Relaxed structures from a DFT study of CoSi2 (Fm-3m); fluorite-type structure, in tension along [221]

They can include metastable forms, forms that only their symmetry keeps from distorting, and reference structures, such as a clean host or a free molecule. Many lattices were held, and may come from another functional.

The crystal (CoSi2), relaxed in r2SCAN with its tensile strain held at 1% and its other strains free:
{"group": "C2/m", "cell": {"a": 6.487, "b": 3.752, "c": 3.79, "beta": 125.31}, "sites": [["Co", "2a", 0, 0, 0], ["Si", "4i", 0.2485, 0, 0.7468]]}

The crystal (CoSi2), relaxed in r2SCAN with its tensile strain held at 2.5% and its other strains free:
{"group": "C2/m", "cell": {"a": 6.457, "b": 3.745, "c": 3.838, "beta": 125.27}, "sites": [["Co", "2a", 0, 0, 0], ["Si", "4i", 0.2466, 0, 0.742]]}

The crystal (CoSi2), relaxed in r2SCAN with its tensile strain held at 5% and its other strains free:
{"group": "C2/m", "cell": {"a": 6.4, "b": 3.735, "c": 3.914, "beta": 125.05}, "sites": [["Co", "2a", 0, 0, 0], ["Si", "4i", 0.244, 0, 0.7336]]}

The crystal (CoSi2), relaxed in r2SCAN with its tensile strain held at 7.5% and its other strains free:
{"group": "C2/m", "cell": {"a": 6.331, "b": 3.723, "c": 3.982, "beta": 124.53}, "sites": [["Co", "2a", 0, 0, 0], ["Si", "4i", 0.2417, 0, 0.723]]}

The crystal (CoSi2), relaxed in r2SCAN with its tensile strain held at 10% and its other strains free:
{"group": "C2/m", "cell": {"a": 6.257, "b": 3.686, "c": 4.035, "beta": 123.33}, "sites": [["Co", "2a", 0, 0, 0], ["Si", "4i", 0.2381, 0, 0.7088]]}

The crystal (CoSi2), relaxed in r2SCAN with its tensile strain held at 12.5% and its other strains free:
{"group": "C2/m", "cell": {"a": 6.226, "b": 3.668, "c": 4.108, "beta": 122.95}, "sites": [["Co", "2a", 0, 0, 0], ["Si", "4i", 0.2366, 0, 0.7033]]}

The crystal (CoSi2), relaxed in r2SCAN with its tensile strain held at 8.75% and its other strains free:
{"group": "C2/m", "cell": {"a": 6.297, "b": 3.703, "c": 4.008, "beta": 123.93}, "sites": [["Co", "2a", 0, 0, 0], ["Si", "4i", 0.2397, 0, 0.7156]]}

The crystal (CoSi2), relaxed in PBEsol with its tensile strain held at 1% and its other strains free:
{"group": "C2/m", "cell": {"a": 6.489, "b": 3.753, "c": 3.792, "beta": 125.3}, "sites": [["Co", "2a", 0, 0, 0], ["Si", "4i", 0.2486, 0, 0.7469]]}

The crystal (CoSi2), relaxed in PBEsol with its tensile strain held at 2.5% and its other strains free:
{"group": "C2/m", "cell": {"a": 6.458, "b": 3.745, "c": 3.839, "beta": 125.26}, "sites": [["Co", "2a", 0, 0, 0], ["Si", "4i", 0.2467, 0, 0.7422]]}

The crystal (CoSi2), relaxed in PBEsol with its tensile strain held at 5% and its other strains free:
{"group": "C2/m", "cell": {"a": 6.399, "b": 3.734, "c": 3.914, "beta": 125.02}, "sites": [["Co", "2a", 0, 0, 0], ["Si", "4i", 0.2442, 0, 0.734]]}

The crystal (CoSi2), relaxed in PBEsol with its tensile strain held at 7.5% and its other strains free:
{"group": "C2/m", "cell": {"a": 6.33, "b": 3.721, "c": 3.982, "beta": 124.47}, "sites": [["Co", "2a", 0, 0, 0], ["Si", "4i", 0.242, 0, 0.7244]]}

The crystal (CoSi2), relaxed in PBEsol with its tensile strain held at 10% and its other strains free:
{"group": "C2/m", "cell": {"a": 6.255, "b": 3.687, "c": 4.036, "beta": 123.35}, "sites": [["Co", "2a", 0, 0, 0], ["Si", "4i", 0.2393, 0, 0.7126]]}

The crystal (CoSi2), relaxed in PBEsol with its tensile strain held at 12.5% and its other strains free:
{"group": "C2/m", "cell": {"a": 6.21, "b": 3.673, "c": 4.108, "beta": 122.96}, "sites": [["Co", "2a", 0, 0, 0], ["Si", "4i", 0.2384, 0, 0.708]]}

The crystal (CoSi2), relaxed in PBEsol with its tensile strain held at 8.75% and its other strains free:
{"group": "C2/m", "cell": {"a": 6.295, "b": 3.702, "c": 4.009, "beta": 123.88}, "sites": [["Co", "2a", 0, 0, 0], ["Si", "4i", 0.2404, 0, 0.7181]]}

The crystal (CoSi2), relaxed in PBEsol with its tensile strain held at 15% and its other strains free:
{"group": "C2/m", "cell": {"a": 6.181, "b": 3.663, "c": 4.186, "beta": 122.79}, "sites": [["Co", "2a", 0, 0, 0], ["Si", "4i", 0.2382, 0, 0.7054]]}

The crystal (CoSi2), relaxed in PBEsol with its tensile strain held at 17.5% and its other strains free:
{"group": "C2/m", "cell": {"a": 6.165, "b": 3.649, "c": 4.267, "beta": 122.72}, "sites": [["Co", "2a", 0, 0, 0], ["Si", "4i", 0.2377, 0, 0.7034]]}

The crystal (CoSi2), relaxed in PBEsol with its tensile strain held at 20% and its other strains free:
{"group": "C2/m", "cell": {"a": 6.166, "b": 3.627, "c": 4.35, "beta": 122.73}, "sites": [["Co", "2a", 0, 0, 0], ["Si", "4i", 0.2368, 0, 0.7025]]}

The crystal (CoSi2), relaxed in PBEsol with its tensile strain held at 22.5% and its other strains free:
{"group": "C2/m", "cell": {"a": 6.17, "b": 3.603, "c": 4.433, "beta": 122.74}, "sites": [["Co", "2a", 0, 0, 0], ["Si", "4i", 0.2359, 0, 0.7018]]}

The crystal (CoSi2), relaxed in PBEsol with its tensile strain held at 27.5% and its other strains free:
{"group": "C2/m", "cell": {"a": 6.236, "b": 3.529, "c": 4.616, "beta": 123.36}, "sites": [["Co", "2a", 0, 0, 0], ["Si", "4i", 0.2317, 0, 0.7043]]}

The crystal (CoSi2), relaxed in PBEsol with its tensile strain held at 25% and its other strains free:
{"group": "C2/m", "cell": {"a": 6.195, "b": 3.572, "c": 4.524, "beta": 123.04}, "sites": [["Co", "2a", 0, 0, 0], ["Si", "4i", 0.2342, 0, 0.7031]]}

The crystal (CoSi2), relaxed in RPBE with its tensile strain held at 1% and its other strains free:
{"group": "C2/m", "cell": {"a": 6.575, "b": 3.804, "c": 3.843, "beta": 125.32}, "sites": [["Co", "2a", 0, 0, 0], ["Si", "4i", 0.2485, 0, 0.7468]]}

The crystal (CoSi2), relaxed in RPBE with its tensile strain held at 2.5% and its other strains free:
{"group": "C2/m", "cell": {"a": 6.543, "b": 3.798, "c": 3.891, "beta": 125.29}, "sites": [["Co", "2a", 0, 0, 0], ["Si", "4i", 0.2465, 0, 0.7418]]}

The crystal (CoSi2), relaxed in RPBE with its tensile strain held at 5% and its other strains free:
{"group": "C2/m", "cell": {"a": 6.48, "b": 3.788, "c": 3.967, "beta": 125.02}, "sites": [["Co", "2a", 0, 0, 0], ["Si", "4i", 0.2439, 0, 0.7327]]}

The crystal (CoSi2), relaxed in RPBE with its tensile strain held at 7.5% and its other strains free:
{"group": "C2/m", "cell": {"a": 6.402, "b": 3.767, "c": 4.027, "beta": 124.16}, "sites": [["Co", "2a", 0, 0, 0], ["Si", "4i", 0.2409, 0, 0.7197]]}

The crystal (CoSi2), relaxed in RPBE with its tensile strain held at 10% and its other strains free:
{"group": "C2/m", "cell": {"a": 6.34, "b": 3.729, "c": 4.085, "beta": 123.12}, "sites": [["Co", "2a", 0, 0, 0], ["Si", "4i", 0.2375, 0, 0.7075]]}

The crystal (CoSi2), relaxed in RPBE with its tensile strain held at 12.5% and its other strains free:
{"group": "C2/m", "cell": {"a": 6.303, "b": 3.721, "c": 4.163, "beta": 122.92}, "sites": [["Co", "2a", 0, 0, 0], ["Si", "4i", 0.2368, 0, 0.7033]]}

The crystal (CoSi2), relaxed in RPBE with its tensile strain held at 8.75% and its other strains free:
{"group": "C2/m", "cell": {"a": 6.375, "b": 3.744, "c": 4.056, "beta": 123.6}, "sites": [["Co", "2a", 0, 0, 0], ["Si", "4i", 0.2389, 0, 0.7132]]}

The crystal (CoSi2), relaxed in RPBE with its tensile strain held at 8.12% and its other strains free:
{"group": "C2/m", "cell": {"a": 6.391, "b": 3.753, "c": 4.041, "beta": 123.84}, "sites": [["Co", "2a", 0, 0, 0], ["Si", "4i", 0.2397, 0, 0.7162]]}

The crystal (CoSi2), relaxed in RPBE with its tensile strain held at 15% and its other strains free:
{"group": "C2/m", "cell": {"a": 6.28, "b": 3.71, "c": 4.243, "beta": 122.8}, "sites": [["Co", "2a", 0, 0, 0], ["Si", "4i", 0.2363, 0, 0.6999]]}

The crystal (CoSi2), relaxed in RPBE with its tensile strain held at 17.5% and its other strains free:
{"group": "C2/m", "cell": {"a": 6.27, "b": 3.695, "c": 4.327, "beta": 122.81}, "sites": [["Co", "2a", 0, 0, 0], ["Si", "4i", 0.2357, 0, 0.6973]]}

The crystal (CoSi2), relaxed in RPBE with its tensile strain held at 20% and its other strains free:
{"group": "C2/m", "cell": {"a": 6.27, "b": 3.679, "c": 4.413, "beta": 122.9}, "sites": [["Co", "2a", 0, 0, 0], ["Si", "4i", 0.235, 0, 0.6951]]}

The crystal (CoSi2), relaxed in RPBE with its tensile strain held at 22.5% and its other strains free:
{"group": "C2/m", "cell": {"a": 6.275, "b": 3.661, "c": 4.503, "beta": 123.16}, "sites": [["Co", "2a", 0, 0, 0], ["Si", "4i", 0.2342, 0, 0.6933]]}

The crystal (CoSi2), relaxed in RPBE with its tensile strain held at 28.75% and its other strains free:
{"group": "C2/m", "cell": {"a": 6.369, "b": 3.572, "c": 4.743, "beta": 124.27}, "sites": [["Co", "2a", 0, 0, 0], ["Si", "4i", 0.2294, 0, 0.688]]}

The crystal (CoSi2), relaxed in RPBE with its tensile strain held at 27.5% and its other strains free:
{"group": "C2/m", "cell": {"a": 6.341, "b": 3.595, "c": 4.694, "beta": 124.03}, "sites": [["Co", "2a", 0, 0, 0], ["Si", "4i", 0.2307, 0, 0.6892]]}

The crystal (CoSi2), relaxed in RPBE with its tensile strain held at 9.38% and its other strains free:
{"group": "C2/m", "cell": {"a": 6.358, "b": 3.736, "c": 4.07, "beta": 123.34}, "sites": [["Co", "2a", 0, 0, 0], ["Si", "4i", 0.2381, 0, 0.7102]]}

The crystal (CoSi2), relaxed in RPBE with its tensile strain held at 25% and its other strains free:
{"group": "C2/m", "cell": {"a": 6.298, "b": 3.634, "c": 4.597, "beta": 123.57}, "sites": [["Co", "2a", 0, 0, 0], ["Si", "4i", 0.2329, 0, 0.6911]]}

The crystal (CoSi2), relaxed in RPBE with its tensile strain held at 6.25% and its other strains free:
{"group": "C2/m", "cell": {"a": 6.442, "b": 3.779, "c": 3.999, "beta": 124.67}, "sites": [["Co", "2a", 0, 0, 0], ["Si", "4i", 0.2425, 0, 0.7265]]}

The crystal (CoSi2), relaxed in RPBE with its tensile strain held at 6.88% and its other strains free:
{"group": "C2/m", "cell": {"a": 6.423, "b": 3.773, "c": 4.013, "beta": 124.42}, "sites": [["Co", "2a", 0, 0, 0], ["Si", "4i", 0.2416, 0, 0.7232]]}
